Relaxed structures from a DFT study of Co substituting for Si at the coincidence interface of B20 CoSi(001) with Ti(0001)

They can include metastable forms and reference structures, such as a clean host or a free molecule. Learned potentials proposed many of the starting structures, and made any amorphous part.

A periodic cell (Co73Si71Ti60, net moment 3.2 μB), relaxed in r2SCAN with the first 39 atoms held:
204
Lattice="8.7644 0 0 -4.3822 13.1466 0 -0.5568 0.8516 22.4265" pbc="T T T"
Ti 0.111 4.222 18.52
Ti 4.551 6.603 18.522
Ti 4.428 11.947 18.452
Ti 4.497 1.356 18.684
Ti 0.084 9.249 18.672
Ti 2.911 4.484 18.986
Ti -1.334 6.698 18.956
Ti -2.708 9.281 19.018
Ti 7.466 1.507 19.138
Ti 1.796 1.921 19.108
Ti 3.014 9.566 19.143
Ti 6.134 4.07 19.152
Ti 1.827 7.018 19.178
Ti 1.752 12.111 19.162
Ti -1.797 12.254 19.228
Si -0.18 3.221 20.836
Si 4.22 3.202 20.804
Co 0.727 5.451 20.755
Co 5.112 5.558 20.763
Si 4.209 7.787 20.784
Co 0.681 0.978 20.904
Co 5.21 1.097 20.881
Si -0.12 7.792 20.871
Co 0.829 9.996 20.851
Co 5.079 10.062 20.914
Si 4.046 12.08 20.899
Si -0.081 12.095 21.037
Si 2.914 1.052 21.503
Si -1.48 5.448 21.462
Si 2.891 5.506 21.492
Si -1.456 9.915 21.501
Co 2.01 3.299 21.65
Co -2.36 7.752 21.628
Co 6.377 3.297 21.727
Co 2.012 7.764 21.725
Si 7.277 1.048 21.767
Si 2.903 9.891 21.763
Co -2.349 12.098 21.817
Co 1.991 12.1 21.922
Co 0.37 5.915 0.529
Co 4.766 5.94 0.513
Co 0.403 1.545 0.604
Co 4.749 1.513 0.562
Si 1.258 3.779 0.565
Si 5.62 3.784 0.577
Si 1.245 8.167 0.648
Si 5.653 8.183 0.617
Co 0.357 10.278 0.665
Co 4.77 10.342 0.685
Si -3.127 12.532 0.711
Si 1.235 12.552 0.729
Si 2.622 1.589 1.419
Co 3.498 3.725 1.447
Si -1.771 5.956 1.359
Si 2.624 5.951 1.397
Si 6.991 1.588 1.461
Co -0.881 3.712 1.46
Co -0.893 8.099 1.492
Co 3.505 8.1 1.519
Si -1.767 10.335 1.495
Si 2.628 10.344 1.55
Co -0.885 12.492 1.546
Co 3.495 12.505 1.589
Co 1.296 4.635 2.737
Co 5.679 4.64 2.732
Co 1.306 0.286 2.82
Co 5.666 0.281 2.828
Si 0.424 2.413 2.832
Si 4.799 2.414 2.823
Si 0.42 6.769 2.789
Si 4.819 6.773 2.8
Co 1.289 9.014 2.801
Co 5.675 9.016 2.8
Si 0.42 11.175 2.884
Si 4.816 11.181 2.89
Si -0.952 4.587 3.603
Si 3.441 4.587 3.607
Si -0.945 8.973 3.644
Si 3.434 0.223 3.685
Si 7.816 0.228 3.699
Co 2.577 2.454 3.693
Co 6.944 2.452 3.701
Co -1.819 6.822 3.663
Co 2.565 6.823 3.662
Si 3.445 8.973 3.662
Co -1.814 11.228 3.73
Co 2.564 11.229 3.747
Co 0.364 5.903 4.926
Co 4.764 5.895 4.944
Co 0.371 1.545 5
Co 4.759 1.54 4.999
Si 1.239 3.761 4.988
Si 5.626 3.765 5.017
Si 1.247 8.153 4.996
Si 5.63 8.152 5.012
Co 0.367 10.305 5.002
Co 4.757 10.305 5.009
Si -3.139 12.549 5.071
Si 1.242 12.547 5.074
Si -1.773 5.949 5.801
Si 2.627 5.952 5.779
Si 2.611 1.577 5.859
Si 6.995 1.579 5.88
Co -0.9 3.704 5.88
Co 3.492 3.702 5.899
Co -0.916 8.122 5.855
Co 3.494 8.109 5.869
Si -1.775 10.363 5.86
Si 2.629 10.358 5.866
Co -0.908 12.493 5.945
Co 3.489 12.496 5.944
Co 1.309 4.649 7.082
Si 0.419 6.793 7.112
Co 1.311 9.033 7.125
Co 1.307 0.277 7.227
Co 5.698 4.634 7.17
Si 4.798 6.773 7.183
Co -3.084 9.044 7.176
Co 1.306 13.401 7.228
Si 0.434 2.436 7.3
Si 4.82 2.396 7.274
Si 0.432 11.18 7.256
Si 4.792 11.179 7.301
Si -0.924 4.565 8.01
Si 3.394 4.591 8.039
Co 2.558 6.794 7.971
Co -1.832 6.866 7.995
Si 3.447 8.949 8.033
Si -0.947 8.976 7.998
Co 2.611 2.422 8.086
Co 6.94 2.465 8.149
Co -1.843 11.214 8.139
Co 2.572 11.178 8.145
Si -0.939 13.341 8.112
Si 3.423 13.336 8.107
Co 0.321 5.962 9.207
Co 4.759 5.906 9.31
Si 1.273 8.123 9.296
Co 0.367 10.23 9.341
Co 0.34 1.487 9.412
Co 4.76 10.223 9.439
Co 4.745 1.501 9.458
Co 1.252 3.805 9.496
Si 5.665 8.098 9.535
Si 5.647 3.763 9.596
Si 1.241 12.447 9.571
Si -3.121 12.511 9.664
Si -1.757 6 10.096
Si 2.392 5.872 10.181
Co 3.428 7.922 10.151
Co -0.801 8.046 10.212
Si -1.761 10.182 10.243
Si 2.564 1.625 10.274
Si 6.94 1.583 10.318
Co -0.92 3.753 10.326
Co 3.506 3.84 10.262
Si 2.546 10.163 10.323
Co 3.454 12.363 10.344
Co -0.91 12.47 10.345
Ti 1.433 3.25 11.911
Ti 5.496 5.314 11.922
Ti 0.096 5.674 11.915
Ti 1.403 8.278 11.891
Ti 0.089 0.635 11.971
Ti 4.571 2.689 12.04
Ti 0.169 10.802 11.976
Ti 4.425 8.514 12.081
Ti -3.056 11.242 12.128
Ti 1.316 13.347 12.081
Ti -1.415 8.534 12.43
Ti 7.386 3.18 12.53
Ti -1.394 13.578 12.532
Ti 3.015 5.921 12.608
Ti 3.018 11.19 12.624
Ti -1.498 6.352 14.188
Ti 7.277 1.1 14.326
Ti 1.256 1.593 14.333
Ti 2.978 3.747 14.278
Ti 1.162 6.847 14.304
Ti 2.88 9 14.301
Ti -3.164 9.512 14.345
Ti 5.591 4.166 14.375
Ti -1.41 11.627 14.397
Ti 1.188 12.061 14.449
Ti 0.27 4.245 14.589
Ti 4.67 6.877 14.623
Ti 4.618 1.555 14.722
Ti 0.239 9.474 14.657
Ti -4.103 12.156 14.707
Ti 2.843 5.703 16.374
Ti -1.579 8.262 16.433
Ti 7.221 3.021 16.467
Ti 2.776 10.916 16.47
Ti -1.571 13.556 16.569
Ti 1.869 3.111 16.684
Ti 6.277 5.628 16.69
Ti 0.203 6.171 16.725
Ti 1.849 8.343 16.748
Ti 0.189 0.924 16.79
Ti 4.489 8.763 16.792
Ti -2.526 10.913 16.78
Ti 1.898 13.57 16.79
Ti 4.512 3.507 16.851
Ti 0.11 11.411 16.912

A periodic cell (Co73Si71Ti60, net moment 6.7 μB), relaxed in r2SCAN with the first 39 atoms held:
204
Lattice="8.7644 0 0 -4.3822 13.1466 0 -0.5568 0.8516 22.4265" pbc="T T T"
Ti 0.111 4.222 18.52
Ti 4.551 6.603 18.522
Ti 4.428 11.947 18.452
Ti 4.497 1.356 18.684
Ti 0.084 9.249 18.672
Ti 2.911 4.484 18.986
Ti -1.334 6.698 18.956
Ti -2.708 9.281 19.018
Ti 7.466 1.507 19.138
Ti 1.796 1.921 19.108
Ti 3.014 9.566 19.143
Ti 6.134 4.07 19.152
Ti 1.827 7.018 19.178
Ti 1.752 12.111 19.162
Ti -1.797 12.254 19.228
Si -0.18 3.221 20.836
Si 4.22 3.202 20.804
Co 0.727 5.451 20.755
Co 5.112 5.558 20.763
Si 4.209 7.787 20.784
Co 0.681 0.978 20.904
Co 5.21 1.097 20.881
Si -0.12 7.792 20.871
Co 0.829 9.996 20.851
Co 5.079 10.062 20.914
Si 4.046 12.08 20.899
Si -0.081 12.095 21.037
Si 2.914 1.052 21.503
Si -1.48 5.448 21.462
Si 2.891 5.506 21.492
Si -1.456 9.915 21.501
Co 2.01 3.299 21.65
Co -2.36 7.752 21.628
Co 6.377 3.297 21.727
Co 2.012 7.764 21.725
Si 7.277 1.048 21.767
Si 2.903 9.891 21.763
Co -2.349 12.098 21.817
Co 1.991 12.1 21.922
Co 0.372 5.915 0.53
Co 4.763 5.942 0.513
Co 0.403 1.544 0.605
Co 4.746 1.514 0.563
Si 1.256 3.779 0.565
Si 5.62 3.784 0.577
Si 1.243 8.17 0.648
Si 5.654 8.184 0.616
Co 0.357 10.282 0.668
Co 4.77 10.344 0.686
Si -3.127 12.533 0.714
Si 1.234 12.554 0.73
Si 2.621 1.59 1.422
Co 3.496 3.725 1.448
Si -1.77 5.96 1.356
Si 2.623 5.953 1.397
Si 6.991 1.59 1.461
Co -0.882 3.716 1.46
Co -0.894 8.104 1.494
Co 3.505 8.104 1.519
Si -1.765 10.339 1.497
Si 2.627 10.348 1.551
Co -0.887 12.496 1.55
Co 3.494 12.507 1.591
Co 1.295 4.636 2.736
Co 5.677 4.644 2.729
Co 1.305 0.289 2.825
Co 5.668 0.285 2.83
Si 0.422 2.416 2.833
Si 4.796 2.414 2.825
Si 0.421 6.773 2.788
Si 4.818 6.778 2.797
Co 1.292 9.018 2.802
Co 5.675 9.021 2.799
Si 0.423 11.18 2.886
Si 4.818 11.186 2.895
Si -0.954 4.593 3.601
Si 3.439 4.592 3.606
Si -0.942 8.98 3.644
Si 3.433 0.228 3.69
Si 7.815 0.23 3.705
Co 2.573 2.459 3.698
Co 6.942 2.453 3.703
Co -1.82 6.831 3.657
Co 2.564 6.828 3.66
Si 3.448 8.981 3.663
Co -1.812 11.233 3.734
Co 2.567 11.237 3.751
Co 0.367 5.908 4.924
Co 4.759 5.909 4.938
Co 0.368 1.547 5.006
Co 4.758 1.539 5.008
Si 1.238 3.77 4.996
Si 5.616 3.769 5.005
Si 1.25 8.159 4.994
Si 5.633 8.164 5.013
Co 0.371 10.313 5.002
Co 4.762 10.316 5.013
Si -3.136 12.551 5.082
Si 1.249 12.555 5.087
Si -1.78 5.962 5.786
Si 2.621 5.951 5.78
Si 2.611 1.593 5.871
Si 6.988 1.586 5.887
Co -0.917 3.719 5.872
Co 3.492 3.71 5.882
Co -0.905 8.12 5.852
Co 3.492 8.118 5.86
Si -1.768 10.368 5.868
Si 2.64 10.366 5.871
Co -0.904 12.517 5.953
Co 3.495 12.5 5.968
Co 1.292 4.643 7.108
Co 5.677 4.648 7.146
Si 0.425 6.79 7.115
Co 1.319 9.038 7.123
Co 1.306 0.296 7.232
Si 4.798 6.795 7.179
Co -3.094 9.047 7.176
Si 0.44 11.189 7.247
Si 0.404 2.426 7.252
Si 4.793 2.4 7.284
Co 1.319 13.417 7.251
Si 4.819 11.205 7.36
Si -0.974 4.603 7.982
Si 3.427 4.601 8.005
Co 2.575 6.797 7.964
Co -1.838 6.865 7.992
Si -0.946 8.981 7.984
Si 3.465 8.966 8.027
Co 2.557 2.457 8.125
Co -1.782 11.193 8.103
Co 2.579 11.181 8.148
Si -0.975 13.342 8.147
Co 6.922 2.5 8.152
Si 3.473 13.334 8.158
Co 0.332 5.929 9.201
Co 4.757 5.906 9.305
Si 1.273 8.116 9.274
Co 0.386 10.23 9.323
Co 0.307 1.631 9.436
Si 1.216 3.837 9.413
Co 4.725 1.534 9.463
Si 5.673 8.112 9.53
Co 4.741 10.235 9.505
Si 1.251 12.484 9.534
Si 5.611 3.775 9.626
Co -3.086 12.522 9.807
Si -1.757 6.008 10.1
Co 3.443 7.944 10.139
Si 2.412 5.942 10.175
Co -0.793 8.05 10.196
Si -1.74 10.222 10.21
Si 2.536 1.531 10.287
Si 6.925 1.631 10.326
Co -0.886 3.8 10.296
Co 3.386 3.856 10.25
Si 2.524 10.126 10.318
Co 3.371 12.342 10.387
Co -0.808 12.446 10.383
Ti 0.104 0.591 11.936
Ti 5.476 5.31 11.93
Ti 0.097 5.644 11.923
Ti 1.399 8.227 11.878
Ti 4.519 2.679 12.02
Ti 1.404 3.155 12.003
Ti 0.212 10.775 11.969
Ti 4.436 8.436 12.097
Ti -3.026 11.19 12.123
Ti 1.324 13.347 12.072
Ti -1.423 8.537 12.402
Ti 7.353 3.197 12.508
Ti 2.974 5.85 12.604
Ti 3.042 11.176 12.601
Ti -1.402 13.555 12.554
Ti -1.515 6.348 14.172
Ti 7.289 1.107 14.308
Ti 1.251 1.583 14.35
Ti 2.974 3.722 14.299
Ti 1.153 6.841 14.314
Ti 2.875 8.992 14.285
Ti -3.166 9.498 14.339
Ti 5.586 4.154 14.376
Ti -1.4 11.617 14.395
Ti 1.21 12.053 14.441
Ti 0.263 4.24 14.594
Ti 4.655 6.859 14.618
Ti 0.235 9.464 14.647
Ti 4.632 1.536 14.709
Ti -4.099 12.155 14.695
Ti 2.837 5.696 16.379
Ti -1.579 8.259 16.438
Ti 7.219 3.016 16.474
Ti 2.787 10.907 16.471
Ti -1.567 13.549 16.566
Ti 1.865 3.106 16.697
Ti 6.272 5.623 16.686
Ti 0.199 6.169 16.726
Ti 1.849 8.341 16.742
Ti 0.189 0.917 16.789
Ti 4.491 8.754 16.789
Ti -2.525 10.909 16.78
Ti 1.906 13.562 16.788
Ti 4.511 3.498 16.852
Ti 0.116 11.404 16.903

A periodic cell (Co73Si71Ti60, net moment 6.3 μB), relaxed in r2SCAN with the first 39 atoms held:
204
Lattice="8.7644 0 0 -4.3822 13.1466 0 -0.5568 0.8516 22.4265" pbc="T T T"
Ti 0.111 4.222 18.52
Ti 4.551 6.603 18.522
Ti 4.428 11.947 18.452
Ti 4.497 1.356 18.684
Ti 0.084 9.249 18.672
Ti 2.911 4.484 18.986
Ti -1.334 6.698 18.956
Ti -2.708 9.281 19.018
Ti 7.466 1.507 19.138
Ti 1.796 1.921 19.108
Ti 3.014 9.566 19.143
Ti 6.134 4.07 19.152
Ti 1.827 7.018 19.178
Ti 1.752 12.111 19.162
Ti -1.797 12.254 19.228
Si -0.18 3.221 20.836
Si 4.22 3.202 20.804
Co 0.727 5.451 20.755
Co 5.112 5.558 20.763
Si 4.209 7.787 20.784
Co 0.681 0.978 20.904
Co 5.21 1.097 20.881
Si -0.12 7.792 20.871
Co 0.829 9.996 20.851
Co 5.079 10.062 20.914
Si 4.046 12.08 20.899
Si -0.081 12.095 21.037
Si 2.914 1.052 21.503
Si -1.48 5.448 21.462
Si 2.891 5.506 21.492
Si -1.456 9.915 21.501
Co 2.01 3.299 21.65
Co -2.36 7.752 21.628
Co 6.377 3.297 21.727
Co 2.012 7.764 21.725
Si 7.277 1.048 21.767
Si 2.903 9.891 21.763
Co -2.349 12.098 21.817
Co 1.991 12.1 21.922
Co 0.368 5.921 0.527
Co 4.767 5.943 0.513
Co 0.405 1.545 0.605
Co 4.748 1.516 0.562
Si 1.258 3.782 0.565
Si 5.621 3.785 0.577
Si 1.249 8.172 0.647
Si 5.65 8.186 0.615
Co 0.359 10.28 0.669
Co 4.77 10.345 0.685
Si -3.126 12.534 0.713
Si 1.235 12.555 0.731
Si 2.624 1.594 1.421
Co 3.498 3.731 1.447
Si -1.77 5.957 1.36
Si 2.625 5.956 1.398
Si 6.992 1.594 1.46
Co -0.88 3.718 1.46
Co -0.89 8.098 1.487
Co 3.507 8.105 1.521
Si -1.763 10.343 1.496
Co -0.886 12.499 1.548
Si 2.627 10.348 1.55
Co 3.495 12.508 1.589
Co 1.299 4.641 2.735
Co 5.68 4.646 2.731
Co 1.308 0.291 2.821
Co 5.67 0.288 2.829
Si 0.426 2.42 2.831
Si 4.799 2.42 2.822
Si 0.426 6.775 2.791
Si 4.822 6.779 2.8
Co 1.291 9.018 2.802
Co 5.684 9.022 2.797
Si 0.424 11.182 2.883
Si 4.82 11.187 2.891
Si -0.948 4.597 3.602
Si 3.444 4.597 3.607
Si -0.939 8.982 3.646
Si 3.436 0.234 3.686
Si 7.816 0.235 3.699
Co 2.576 2.464 3.694
Co 6.945 2.462 3.698
Co -1.813 6.833 3.659
Co 2.57 6.832 3.664
Si 3.452 8.98 3.664
Co -1.81 11.239 3.731
Co 2.568 11.235 3.748
Co 0.375 5.914 4.926
Co 4.767 5.914 4.943
Co 4.759 1.549 5.001
Co 0.374 1.553 4.998
Si 1.242 3.775 4.995
Si 5.623 3.778 5.011
Si 1.26 8.163 5.002
Si 5.64 8.158 5.013
Co 0.374 10.313 5.002
Co 4.766 10.314 5.007
Si -3.135 12.558 5.074
Si 1.247 12.559 5.075
Si -1.77 5.96 5.791
Si 2.633 5.953 5.784
Si 2.613 1.597 5.864
Si 6.99 1.597 5.875
Co -0.906 3.722 5.873
Co 3.495 3.715 5.878
Co -0.898 8.133 5.866
Co 3.507 8.115 5.873
Si -1.762 10.38 5.865
Si 2.646 10.369 5.868
Co -0.905 12.514 5.949
Co 3.493 12.515 5.947
Co 1.303 4.64 7.11
Si 0.443 6.796 7.116
Co 1.338 9.052 7.124
Co 1.31 0.298 7.227
Co 5.688 0.283 7.226
Co 5.678 4.654 7.157
Si 4.827 6.819 7.228
Co -3.06 9.055 7.157
Si 0.439 11.196 7.237
Si 0.412 2.425 7.253
Si 4.806 2.419 7.283
Si 4.797 11.19 7.302
Si -0.974 4.611 7.988
Si 3.443 4.608 8.003
Co 2.583 6.795 7.961
Co -1.785 6.861 7.965
Si -0.971 8.972 8.037
Co 2.572 2.458 8.118
Si 3.52 8.954 8.058
Co -1.854 11.239 8.149
Co 2.586 11.2 8.128
Si -0.942 13.361 8.117
Si 3.428 13.364 8.114
Co 6.938 2.496 8.154
Co 0.343 5.923 9.192
Co 4.739 5.912 9.341
Si 1.342 8.16 9.252
Co 0.389 10.269 9.293
Co 0.358 1.558 9.42
Si 1.224 3.826 9.414
Co 4.74 1.527 9.46
Co 4.744 10.31 9.503
Si 1.249 12.481 9.543
Si 5.636 3.786 9.632
Co 5.734 8.127 9.726
Si -3.115 12.555 9.671
Si -1.75 6.144 10.115
Co 3.411 3.86 10.237
Si 2.395 5.932 10.178
Co 3.405 7.958 10.155
Si -1.729 10.109 10.207
Si 2.587 1.592 10.301
Si 6.955 1.624 10.325
Co -0.871 3.807 10.305
Co -0.582 8.067 10.255
Si 2.517 10.219 10.312
Co 3.45 12.416 10.324
Co -0.896 12.453 10.349
Ti 5.495 5.348 11.92
Ti 0.097 5.664 11.921
Ti 1.448 8.246 11.853
Ti 0.058 0.565 12.02
Ti 4.52 2.699 12.032
Ti 1.401 3.156 12.004
Ti 0.162 10.755 11.962
Ti 4.45 8.45 12.076
Ti -3.06 11.159 12.087
Ti 1.302 13.348 12.065
Ti -1.445 8.437 12.382
Ti 7.35 3.194 12.514
Ti 2.991 5.848 12.596
Ti 3.013 11.171 12.619
Ti -1.412 13.549 12.552
Ti -1.512 6.324 14.189
Ti 7.267 1.099 14.314
Ti 2.965 3.727 14.297
Ti 1.165 6.83 14.309
Ti 2.882 8.998 14.301
Ti -3.159 9.486 14.339
Ti 1.243 1.58 14.36
Ti 5.576 4.151 14.375
Ti -1.42 11.604 14.389
Ti 1.18 12.045 14.435
Ti 0.263 4.226 14.601
Ti 4.653 6.861 14.612
Ti 0.23 9.448 14.633
Ti 4.614 1.538 14.712
Ti -4.109 12.142 14.689
Ti 2.839 5.696 16.379
Ti -1.578 8.253 16.436
Ti 7.214 3.014 16.47
Ti 2.777 10.909 16.465
Ti -1.574 13.544 16.564
Ti 1.865 3.102 16.7
Ti 6.269 5.621 16.691
Ti 0.199 6.162 16.723
Ti 1.843 8.337 16.741
Ti 0.182 0.915 16.794
Ti 4.486 8.751 16.789
Ti -2.533 10.905 16.773
Ti 1.892 13.559 16.784
Ti 4.509 3.496 16.853
Ti 0.108 11.398 16.9

A periodic cell (Co73Si71Ti60, net moment 6.8 μB), relaxed in r2SCAN with the first 39 atoms held:
204
Lattice="8.7644 0 0 -4.3822 13.1466 0 -0.5568 0.8516 22.4265" pbc="T T T"
Ti 0.111 4.222 18.52
Ti 4.551 6.603 18.522
Ti 4.428 11.947 18.452
Ti 4.497 1.356 18.684
Ti 0.084 9.249 18.672
Ti 2.911 4.484 18.986
Ti -1.334 6.698 18.956
Ti -2.708 9.281 19.018
Ti 7.466 1.507 19.138
Ti 1.796 1.921 19.108
Ti 3.014 9.566 19.143
Ti 6.134 4.07 19.152
Ti 1.827 7.018 19.178
Ti 1.752 12.111 19.162
Ti -1.797 12.254 19.228
Si -0.18 3.221 20.836
Si 4.22 3.202 20.804
Co 0.727 5.451 20.755
Co 5.112 5.558 20.763
Si 4.209 7.787 20.784
Co 0.681 0.978 20.904
Co 5.21 1.097 20.881
Si -0.12 7.792 20.871
Co 0.829 9.996 20.851
Co 5.079 10.062 20.914
Si 4.046 12.08 20.899
Si -0.081 12.095 21.037
Si 2.914 1.052 21.503
Si -1.48 5.448 21.462
Si 2.891 5.506 21.492
Si -1.456 9.915 21.501
Co 2.01 3.299 21.65
Co -2.36 7.752 21.628
Co 6.377 3.297 21.727
Co 2.012 7.764 21.725
Si 7.277 1.048 21.767
Si 2.903 9.891 21.763
Co -2.349 12.098 21.817
Co 1.991 12.1 21.922
Co 0.371 5.912 0.526
Co 4.77 5.935 0.512
Co 0.409 1.536 0.603
Co 4.752 1.507 0.561
Si 1.26 3.774 0.564
Si 5.623 3.777 0.576
Si 1.25 8.164 0.649
Si 5.652 8.178 0.615
Co 0.363 10.271 0.669
Co 4.772 10.337 0.685
Si -3.123 12.525 0.713
Si 1.236 12.545 0.732
Si 2.627 1.577 1.419
Co 3.502 3.716 1.445
Si -1.767 5.945 1.358
Si 2.627 5.944 1.395
Si 6.995 1.579 1.458
Co -0.876 3.703 1.46
Co -0.887 8.084 1.488
Co 3.509 8.093 1.52
Si -1.76 10.328 1.494
Si 2.628 10.334 1.55
Co -0.881 12.482 1.549
Co 3.5 12.491 1.589
Co 1.303 4.623 2.735
Co 5.687 4.627 2.73
Co 1.315 0.267 2.824
Co 5.68 0.262 2.831
Si 0.431 2.398 2.827
Si 4.806 2.396 2.819
Si 0.429 6.757 2.792
Si 4.827 6.761 2.796
Co 1.295 8.999 2.807
Co 5.69 9.003 2.799
Si 0.43 11.159 2.888
Si 4.825 11.165 2.893
Si -0.943 4.572 3.603
Si 3.45 4.572 3.6
Si 3.445 0.201 3.685
Si 7.824 0.203 3.701
Co 2.584 2.433 3.688
Co 6.956 2.432 3.697
Co -1.807 6.809 3.661
Co 2.573 6.809 3.662
Si -0.932 8.955 3.651
Si 3.456 8.956 3.665
Co -1.8 11.207 3.734
Co 2.576 11.204 3.753
Co 0.376 5.888 4.928
Co 4.776 5.884 4.933
Co 0.385 1.518 4.992
Co 4.776 1.509 4.993
Si 1.247 3.745 4.982
Si 5.638 3.745 5
Si 1.262 8.131 5.01
Si 5.645 8.132 5.01
Co 0.383 10.277 5.012
Co 4.774 10.281 5.011
Si -3.124 12.518 5.071
Si 1.258 12.519 5.081
Si 2.631 1.549 5.846
Si -1.762 5.933 5.801
Si 2.638 5.924 5.774
Si 7.002 1.554 5.87
Co -0.895 3.691 5.884
Co 3.511 3.672 5.856
Co -0.901 8.085 5.884
Co 3.508 8.085 5.867
Si -1.753 10.337 5.869
Si 2.649 10.326 5.878
Co 3.508 12.461 5.95
Co -0.884 12.459 5.96
Co 1.317 4.611 7.09
Co 5.708 4.613 7.138
Si 0.44 6.755 7.132
Co 1.338 9.001 7.148
Si 0.435 2.378 7.227
Si 4.83 6.766 7.17
Co -3.039 9.01 7.169
Co -3.038 13.383 7.216
Co 1.327 13.372 7.235
Si 4.836 2.372 7.268
Si 0.462 11.144 7.276
Si 4.82 11.135 7.318
Si 3.449 4.545 7.956
Si -0.977 4.578 8.037
Co -1.824 6.835 8.038
Co 2.585 6.761 7.969
Si -0.922 8.924 8.042
Co 2.616 2.385 8.079
Co 6.957 2.44 8.124
Si 3.494 8.899 8.052
Si -0.905 13.317 8.122
Si 3.45 13.302 8.099
Co 2.608 11.141 8.164
Co -1.814 11.177 8.157
Co 4.705 5.838 9.233
Co 0.409 5.873 9.198
Si 1.312 3.768 9.321
Si 1.325 8.073 9.316
Co 0.404 1.478 9.353
Co 0.41 10.191 9.367
Co 4.787 1.499 9.459
Co 4.825 10.136 9.461
Si 1.284 12.426 9.59
Si 5.718 3.78 9.708
Si -3.08 12.49 9.657
Si 5.767 7.898 9.784
Co -0.705 3.637 10.238
Co 3.45 3.795 10.195
Co -1.782 5.77 10.226
Si 2.45 5.858 10.204
Co 3.483 7.87 10.188
Si 2.603 1.569 10.298
Si 6.998 1.577 10.277
Co -0.708 7.962 10.25
Si -1.71 10.137 10.251
Si 2.608 10.132 10.332
Co 3.508 12.349 10.34
Co -0.871 12.458 10.346
Ti 5.396 5.583 11.823
Ti 0.057 5.773 11.844
Ti 0.106 0.702 11.931
Ti 1.437 3.312 11.94
Ti 1.387 8.327 11.917
Ti 0.176 10.843 11.993
Ti 4.453 2.783 12.077
Ti 4.375 8.575 12.133
Ti -3.02 11.257 12.122
Ti 1.32 13.422 12.065
Ti 7.28 3.324 12.408
Ti -1.473 8.568 12.419
Ti 3.026 11.249 12.611
Ti -1.378 13.569 12.568
Ti 2.935 5.92 12.66
Ti -1.534 6.388 14.17
Ti 7.28 1.182 14.281
Ti 1.259 1.618 14.328
Ti 2.954 3.772 14.331
Ti 5.557 4.235 14.339
Ti 1.124 6.878 14.318
Ti 2.843 9.058 14.327
Ti -3.19 9.549 14.367
Ti -1.42 11.648 14.413
Ti 1.189 12.105 14.437
Ti 0.243 4.257 14.545
Ti 4.626 6.93 14.64
Ti 4.625 1.593 14.718
Ti 0.21 9.499 14.652
Ti -4.113 12.201 14.69
Ti 2.822 5.726 16.389
Ti -1.591 8.273 16.432
Ti 7.206 3.048 16.455
Ti 2.774 10.942 16.476
Ti -1.575 13.579 16.562
Ti 1.848 3.125 16.695
Ti 6.26 5.646 16.678
Ti 0.18 6.173 16.714
Ti 0.177 0.941 16.779
Ti 1.831 8.361 16.753
Ti 4.474 8.781 16.806
Ti -2.533 10.931 16.783
Ti 1.897 13.593 16.776
Ti 4.506 3.524 16.855
Ti 0.108 11.429 16.91
